Relaxed surfaces of Cd2Ti4N3 (P-6m2)

Miller indices refer to the conventional cell with roughly a = 3.0 Å, c = 29.1 Å. A slab's termination, or an adsorbate's site, needn't be the most stable one. Unless it was free, the lattice is the bulk crystal's, which may come from another functional.

A (10-16) slab (20 Cd, 30 N and 40 Ti atoms), relaxed in r2SCAN with the first 31 atoms held:
90
Lattice="3.0236 0 0 0 32.9274 0 0 0 25.8042" pbc="T T F"
N 1.512 18.433 10.805
Ti 0 5.871 10.937
Cd 1.512 11.466 10.995
Ti 0 17.061 11.053
N 0 31.866 11.146
N 1.512 1.513 11.55
N 0 4.083 11.952
Ti 1.512 24.529 12.129
Ti 0 30.08 12.163
N 0 23.16 12.378
Cd 0 27.097 12.529
Ti 1.512 32.518 12.493
Ti 1.512 21.676 12.566
N 0 20.169 12.741
Ti 0 2.18 12.906
Cd 1.512 7.569 12.852
Ti 1.512 18.669 12.92
Cd 0 13.28 12.974
N 0 17.183 13.106
Ti 1.512 4.621 13.238
Cd 0 10.216 13.296
Ti 1.512 15.812 13.355
N 1.512 30.617 13.447
N 0 0.264 13.852
N 1.512 2.833 14.254
Ti 0 23.28 14.43
Ti 1.512 28.831 14.464
N 1.512 21.911 14.68
Cd 1.512 25.847 14.831
Ti 0 31.268 14.794
Ti 0 20.426 14.867
N 0 6.437 7.481
Ti 0 32.552 7.631
N 0 25.579 7.695
Ti 1.512 26.872 7.65
Cd 0 29.53 7.775
Ti 1.512 2.076 8.051
Cd 1.512 10.219 8.09
N 0 22.633 8.144
Ti 1.512 24.091 8.11
Cd 0 15.89 8.257
Ti 0 4.722 8.359
Ti 1.512 7.108 8.382
Cd 0 12.833 8.448
N 0 19.713 8.465
Ti 1.512 21.223 8.488
Ti 1.512 18.405 8.744
N 1.512 0.174 8.84
N 0 2.738 9.237
N 1.512 5.36 9.628
Ti 0 25.812 9.831
Ti 1.512 31.31 9.841
N 1.512 24.396 10.105
Ti 0 0.824 10.187
Cd 1.512 28.374 10.226
Ti 0 22.934 10.306
Cd 0 8.836 10.406
N 1.512 21.423 10.452
Ti 1.512 3.399 10.601
Cd 1.512 14.546 10.604
Ti 0 19.883 10.651
N 1.512 18.901 15.041
Ti 1.512 0.963 15.21
Cd 0 6.355 15.178
Ti 0 17.398 15.181
Cd 1.512 11.938 15.355
N 1.512 15.931 15.381
Ti 0 3.418 15.545
Ti 0 14.508 15.653
N 0 29.323 15.741
Cd 1.512 8.963 15.826
N 1.512 31.937 16.138
N 0 1.607 16.548
Ti 1.512 21.924 16.739
Ti 0 27.599 16.888
Ti 1.512 19.107 17.011
N 0 20.612 17.035
Cd 0 24.465 17.124
N 0 17.695 17.342
Ti 1.512 16.236 17.375
Ti 1.512 30.061 17.368
Ti 0 32.533 17.406
Cd 1.512 5.05 17.569
Ti 1.512 2.095 17.745
Ti 1.512 13.465 17.843
N 0 14.76 17.789
N 1.512 28.153 17.835
Cd 0 10.868 18.011
Cd 0 7.637 18.173
N 0 30.846 18.246
